Relaxed surfaces of Ag2CdSnSe3S (Cm)

Miller indices refer to the conventional cell with roughly a = 8.5 Å, b = 8.6 Å, c = 7.4 Å, beta = 124.4°. A slab's termination, or an adsorbate's site, needn't be the most stable one. Unless it was free, the lattice is the bulk crystal's, which may come from another functional.

A (001) slab (6 Ag, 3 Cd, 3 S, 9 Se and 3 Sn atoms), relaxed in r2SCAN+rVV10 with the first 14 atoms held:
24
Lattice="5.9007 0 0 -0.0777 5.9002 0 0 0 32.747" pbc="T T F"
S 2.966 3.005 11.768
Se 5.759 5.835 11.923
Ag 4.353 1.626 13.316
Ag 1.568 4.374 13.316
Se 2.951 0.079 14.936
Se 0.04 2.952 14.936
Sn 1.463 1.482 16.455
Cd 4.39 4.448 16.492
S 0.079 0.08 17.884
Se 2.872 2.91 18.038
Ag 4.582 1.449 19.431
Ag 1.388 4.601 19.431
Se 3.054 0.027 21.051
Se -0.013 3.054 21.051
Ag 1.408 4.402 8.548
Se 3.254 0.16 8.773
Se 5.54 2.743 8.775
Cd 1.46 1.465 10.327
Sn 4.36 4.403 10.341
Sn 4.391 4.446 22.579
Cd 1.515 1.527 22.655
S 3.217 2.897 24.055
Se 5.636 0.183 24.192
Ag 1.48 4.457 24.328

A (010) slab (6 Ag, 3 Cd, 3 S, 9 Se and 3 Sn atoms), relaxed in r2SCAN+rVV10:
24
Lattice="7.3683 0 0 -2.7445 6.8805 0 0 0 26.8891" pbc="T T F"
Se 2.702 0.899 7.04
Ag 0.494 0.631 8.034
Se 1.187 4.249 8.904
Sn 0.865 6.806 9.115
S 5.92 0.817 9.355
Cd -1.023 3.267 9.78
Ag 1.906 3.332 11.236
Ag -2.703 6.838 11.194
Se 2.531 0.725 11.308
Se 4.569 4.193 11.431
Se 6.225 0.827 13.445
Sn 5.9 3.362 13.445
S 0.884 4.079 13.445
Cd 1.038 6.649 13.445
Se 4.569 4.193 15.458
Se 2.531 0.725 15.581
Ag 1.906 3.332 15.653
Ag -2.703 6.838 15.695
Cd -1.023 3.267 17.109
S 5.92 0.817 17.534
Sn 0.865 6.806 17.774
Se 1.187 4.249 17.986
Ag 0.494 0.631 18.855
Se 2.702 0.899 19.849

A (001) slab (6 Ag, 3 Cd, 3 S, 9 Se and 3 Sn atoms), relaxed in r2SCAN+rVV10 with the first 12 atoms held:
24
Lattice="5.9007 0 0 -0.0777 5.9002 0 0 0 31.1271" pbc="T T F"
Ag 4.533 1.399 11.696
Ag 1.339 4.551 11.696
Se 5.838 3.004 13.316
Se 2.927 5.877 13.316
Sn 4.35 4.407 14.835
Cd 1.454 1.473 14.872
S 2.966 3.005 16.264
Se 5.759 5.835 16.418
Ag 4.353 1.626 17.811
Ag 1.568 4.374 17.811
Se 2.951 0.079 19.431
Se 0.04 2.952 19.431
Se 2.869 0.03 7.232
Se -0.007 2.869 7.232
Sn 1.439 1.458 8.726
Cd 4.36 4.418 8.709
S 0.045 0.045 10.195
Se 2.85 2.888 10.361
Sn 1.825 1.849 20.99
Cd 4.375 4.433 21.079
S 0.243 0.247 22.041
Ag 4.647 1.783 22.999
Ag 1.722 4.67 22.999
Se 3.923 3.975 23.734

A (11-2) slab (8 Ag, 4 Cd, 4 S, 12 Se and 4 Sn atoms), relaxed in r2SCAN+rVV10 with the first 12 atoms held:
32
Lattice="5.9007 0 0 2.8585 10.7783 0 0 0 27.3683" pbc="T T F"
Cd 7.277 7.871 11.322
Se 2.927 5.755 11.755
Ag 1.339 3.744 12.336
Se 2.823 1.562 12.524
Sn 4.272 10.265 13.018
Se 5.76 8.248 13.473
Ag 4.455 6.007 13.896
S 5.853 4.002 14.393
Cd 4.34 1.951 14.67
Se 2.85 10.614 15.103
Ag 7.162 8.603 15.684
Se 2.745 6.42 15.872
S 3.202 4.96 7.692
Se 3.061 0.717 7.825
Ag 7.402 6.481 8.275
Cd 1.967 2.883 8.569
Se 5.536 7.734 9.272
Ag 4.345 10.5 9.431
Sn 4.456 5.437 9.717
Ag 4.069 1.09 10.181
Se 5.771 3.284 10.162
S 2.733 10.044 11.135
Sn 1.324 4.368 16.381
Se 2.655 2.206 16.726
Ag 1.026 0.197 17.545
S 5.6 9.001 17.626
Cd 4.352 6.681 18.015
Ag 4.682 2.545 18.238
Se 6.008 4.729 18.567
Sn 7.597 9.188 18.941
Se 5.552 0.619 19.703
Se 2.712 7.243 20.008

A (111) slab (8 Ag, 4 Cd, 4 S, 12 Se and 4 Sn atoms), relaxed in r2SCAN+rVV10 with the first 12 atoms held:
32
Lattice="5.9007 0 0 -2.8092 10.7372 0 0 0 27.321" pbc="T T F"
S 3.121 9.828 11.348
Ag 1.417 1.106 11.834
Se 0.015 3.3 12.285
Cd 1.531 5.445 12.692
Se 0.013 7.59 13.087
Ag 1.724 9.584 13.4
Se 3.005 0.939 13.921
Sn 4.427 3.012 14.333
S 3.044 4.978 14.709
Ag -1.47 6.994 15.195
Se 3.029 9.187 15.646
Cd 1.454 0.596 16.053
Se 0.022 0.058 7.287
S 0.26 4.117 7.735
Sn 1.052 1.992 8.36
Se -0.137 8.223 8.772
Ag 1.143 5.992 9.074
Cd 1.541 10.164 9.316
Se 3.065 1.806 9.85
Ag -0.971 3.822 9.874
Se 3.184 5.741 10.612
Sn -1.369 7.891 10.953
Se 0.122 2.869 16.33
Ag 2.082 4.765 17.04
Se 0.168 6.797 17.257
Sn 1.451 8.981 17.654
S 3.167 0.41 17.989
Ag 4.188 2.993 18.042
Cd 3.976 6.4 18.844
Ag -1.426 10.07 19.098
Se 2.697 4.309 19.514
Se 2.693 8.56 19.849
